Crystal record: Sc4Te3SeCl4 (Fmm2)

Sc4Te3SeCl4 was built from ScSCl (Pmmn; itself a constructed crystal) by replacing S by Se, then replacing 75% of the Se by Te in an ordered pattern.

How was it computed?
The geometry is from HSE06+D3 (VASP, 450 eV cutoff) under symmetry constraints. Single-point runs followed with the hybrid CAM-B3LYP (VASP). Values from r2SCAN+D3(BJ) (VASP) and rev-vdW-DF2 (VASP) follow a separate relaxation.

Computing times, on virtual CPUs of a shared Intel Xeon server
Method | k-points | One run
HSE06+D3 (VASP) | 3×3×3 | 13 min on 16 CPUs
rev-vdW-DF2 (VASP) | 4×4×4 | 3.8 min on 8 CPUs
r2SCAN+D3(BJ) (VASP) | 4×4×4 | 4.1 min on 2 CPUs
CAM-B3LYP (VASP) | 2×2×2 | 5 min on 8 CPUs
One run is the wall time to compute the 12-atom cell from scratch, at fixed geometry with those k-points, plus any analysis of its bands, orbitals and charges, which differs between methods. Semilocal runs correct the energies, forces and stresses of HSE06+D3 (VASP) for a coarse k-mesh, and a single run's time leaves them out.

Spin-orbit coupling is left out of the properties listed below, though the crystal holds Te. HSE06+D3 (VASP): In tests on layered crystals, this functional mostly had a layer's own lattice within 1%, but put the layers 2 to 3% too far apart. CAM-B3LYP is a long-range-corrected hybrid that was made for molecules, and leaves out a solid's screening. CAM-B3LYP typically makes a semiconductor's gap 2.5 eV too wide. The HSE06+D3 k-mesh is coarse, which can put its gap about 0.05 eV off.

Where are the atoms?
Orthorhombic, Fmm2 (No. 42), with a = 7.687 Å, b = 11.405 Å, c = 15.423 Å
Te 8b (1/4, 1/4, 0.1846), 4a (0, 0, 0.3175)
Se 4a (0, 0, 0.8040)
Cl 8b (1/4, 1/4, 0.4291), 4a (0, 0, 0.0730), 4a (0, 0, 0.5715)
Sc 8d (0.252, 0, 0.1781), 8c (0, 0.2600, 0.3251)

Sc has 2 Cl at 2.51 to 2.53, 1 Se at 2.72 to 2.76 and 3 Te at 2.85 to 2.97 Å.

What does the calculation predict?
Band gap (eV): HSE06+D3 gives 1.33, r2SCAN+D3(BJ) gives 0.79, CAM-B3LYP gives 4.03, rev-vdW-DF2 gives 0.42
Formation energy (eV/atom): r2SCAN+D3(BJ) gives −1.940, rev-vdW-DF2 gives −1.748
Volume per atom (Å³): HSE06+D3 gives 28.17, r2SCAN+D3(BJ) gives 27.57, rev-vdW-DF2 gives 27.46
Harmonic-mean electron mass (m_e): r2SCAN+D3(BJ) gives 1.256

In HSE06+D3 the gap is indirect.

What is known of its stability?
Its HSE06+D3 energy of mixing from ScSeCl and ScTeCl in the Pmmn structure is +10 meV/atom.